Relaxed structures: Cm AlGa3N4(010) [wurtzite (11-20)] on Pm-3m Sr3BiN(100)

1 cell of AlGa3N4(010) on 2 of Sr3BiN(100), with [001] along [001]; the film is strained by +1.4% and −4.9% in the plane and +1.6% along its normal. The learned potential PET-MAD placed the film on the substrate, for up to three pairs of terminations. DFT then relaxed up to 6 Å on each side of the interface, with the rest of the substrate held and the rest of the film rigid, and the same atoms of each slab alone.

The strained slab of Cm AlGa3N4(010) [wurtzite (11-20)] alone (12 Al, 36 Ga and 48 N atoms), relaxed in r2SCAN+rVV10:
96
Lattice="0 5.2091 0 -10.4183 0 0 0 0 32" pbc="T T F"
N -9.924 2.978 7.148
N -4.795 2.95 7.104
N -7.381 4.786 7.155
N -2.186 4.813 7.215
Ga -5.566 4.62 7.338
Ga -0.37 4.596 7.339
Al -8.162 3.183 7.382
Ga -2.986 3.156 7.354
Ga -8.05 0.424 8.739
Ga -5.457 2.152 8.724
Ga -0.226 2.164 8.728
N -9.991 0.383 8.767
N -4.732 0.386 8.763
Al -2.828 0.422 8.755
N -7.415 2.228 8.793
N -2.178 2.156 8.776
N -9.95 2.99 10.375
Al -8.047 3.024 10.402
N -4.795 2.979 10.367
Ga -2.849 3.017 10.396
N -7.395 4.773 10.381
Ga -5.444 4.779 10.391
N -2.22 4.837 10.388
Ga -0.259 4.769 10.389
N -10.001 0.388 11.985
Ga -8.059 0.407 11.984
N -4.736 0.395 11.985
Al -2.835 0.412 11.987
N -7.424 2.225 11.991
Ga -5.464 2.171 11.98
N -2.181 2.158 11.989
Ga -0.229 2.184 11.982
N -9.947 3.006 13.588
Al -8.043 3.013 13.589
N -4.794 2.997 13.588
Ga -2.849 3.008 13.589
N -7.399 4.761 13.589
Ga -5.444 4.792 13.588
N -2.217 4.827 13.589
Ga -0.257 4.778 13.588
N -10.003 0.393 15.194
Ga -8.059 0.403 15.195
N -4.738 0.402 15.194
Al -2.834 0.408 15.195
N -7.426 2.222 15.195
Ga -5.466 2.174 15.194
N -2.189 2.156 15.195
Ga -0.235 2.187 15.194
N -9.947 3.006 16.8
Al -8.043 3.013 16.801
N -4.794 2.997 16.8
Ga -2.849 3.008 16.801
N -7.399 4.761 16.801
Ga -5.444 4.792 16.8
N -2.217 4.827 16.801
Ga -0.257 4.778 16.8
N -10.003 0.393 18.406
Ga -8.059 0.403 18.407
N -4.738 0.402 18.406
Al -2.834 0.408 18.407
N -7.426 2.222 18.407
Ga -5.466 2.174 18.406
N -2.189 2.156 18.407
Ga -0.235 2.187 18.407
N -9.947 3.006 20.012
Al -8.043 3.013 20.013
N -4.794 2.997 20.012
Ga -2.849 3.008 20.013
N -7.399 4.761 20.013
Ga -5.444 4.792 20.013
N -2.217 4.827 20.013
Ga -0.257 4.778 20.012
N -10.008 0.377 21.631
Ga -8.062 0.412 21.598
N -4.745 0.387 21.623
Al -2.841 0.416 21.595
N -7.431 2.232 21.614
Ga -5.469 2.166 21.602
N -2.191 2.165 21.619
Ga -0.239 2.176 21.598
N -9.941 2.99 23.231
Al -8.037 3.029 23.237
N -4.787 2.99 23.227
N -7.395 4.761 23.219
N -2.209 4.828 23.206
Ga -2.846 3.025 23.257
Ga -5.439 4.769 23.265
Ga -0.254 4.754 23.269
Ga -8.199 0.56 24.63
Al -2.953 0.574 24.609
Ga -5.584 1.989 24.645
Ga -0.363 2.011 24.641
N -4.715 0.378 24.841
N -7.398 2.218 24.782
N -2.173 2.178 24.841
N -10.006 0.345 24.89
